Relaxed surfaces of Ba4SnIr2O12 (R-3m)

Miller indices refer to the conventional cell with roughly a = 5.8 Å, c = 27.9 Å. A slab's termination, or an adsorbate's site, needn't be the most stable one. Unless it was free, the lattice is the bulk crystal's, which may come from another functional.

A (0001) slab (16 Ba, 8 Ir, 48 O and 4 Sn atoms), relaxed in r2SCAN:
76
Lattice="5.7624 0 0 0 9.9714 0 0 0 32.456" pbc="T T F"
Ba 0 0.01 8.051
Ba 2.881 4.996 8.051
O 1.356 2.55 8.185
O 4.407 2.55 8.185
O 0 4.902 8.185
O 1.525 7.536 8.185
O 4.237 7.536 8.185
O 2.881 9.887 8.185
Ir 0 3.335 9.154
Ir 2.881 8.32 9.154
Ba 2.881 1.674 10.321
Ba 0 6.66 10.321
O 0 1.675 10.384
O 1.437 4.162 10.386
O 4.326 4.162 10.386
O 2.881 6.661 10.384
O 1.445 9.148 10.386
O 4.318 9.148 10.386
Sn 0 0.012 11.596
Sn 2.881 4.997 11.596
O 1.466 0.86 12.757
O 4.296 0.86 12.757
Ba 0 3.335 12.791
O 2.881 3.31 12.76
O 1.415 5.845 12.757
O 4.347 5.845 12.757
O 0 8.296 12.76
Ba 2.881 8.32 12.791
Ir 2.881 1.674 13.985
Ir 0 6.66 13.985
O 2.881 0.093 14.952
O 1.512 2.466 14.952
O 4.25 2.466 14.952
O 0 5.078 14.952
O 1.369 7.451 14.952
O 4.393 7.451 14.952
Ba 0 0.014 15.268
Ba 2.881 4.999 15.268
Ba 0 3.338 17.188
Ba 2.881 8.323 17.188
O 1.512 0.886 17.504
O 4.25 0.886 17.504
O 2.881 3.259 17.504
O 1.369 5.872 17.504
O 4.393 5.872 17.504
O 0 8.244 17.504
Ir 2.881 1.677 18.471
Ir 0 6.663 18.471
Ba 0 0.017 19.665
O 2.881 0.041 19.696
O 1.466 2.492 19.7
O 4.296 2.492 19.7
O 0 5.027 19.696
Ba 2.881 5.002 19.665
O 1.415 7.477 19.699
O 4.347 7.477 19.699
Sn 0 3.34 20.86
Sn 2.881 8.325 20.86
O 0 1.677 22.072
Ba 2.881 1.677 22.135
O 1.445 4.175 22.07
O 4.318 4.175 22.07
Ba 0 6.663 22.135
O 2.881 6.662 22.072
O 1.437 9.161 22.07
O 4.326 9.161 22.07
Ir 0 0.017 23.302
Ir 2.881 5.002 23.302
O 1.356 0.802 24.271
O 4.406 0.802 24.271
O 2.881 3.436 24.271
O 1.525 5.787 24.271
O 4.237 5.787 24.271
O 0 8.421 24.271
Ba 0 3.341 24.405
Ba 2.881 8.327 24.405
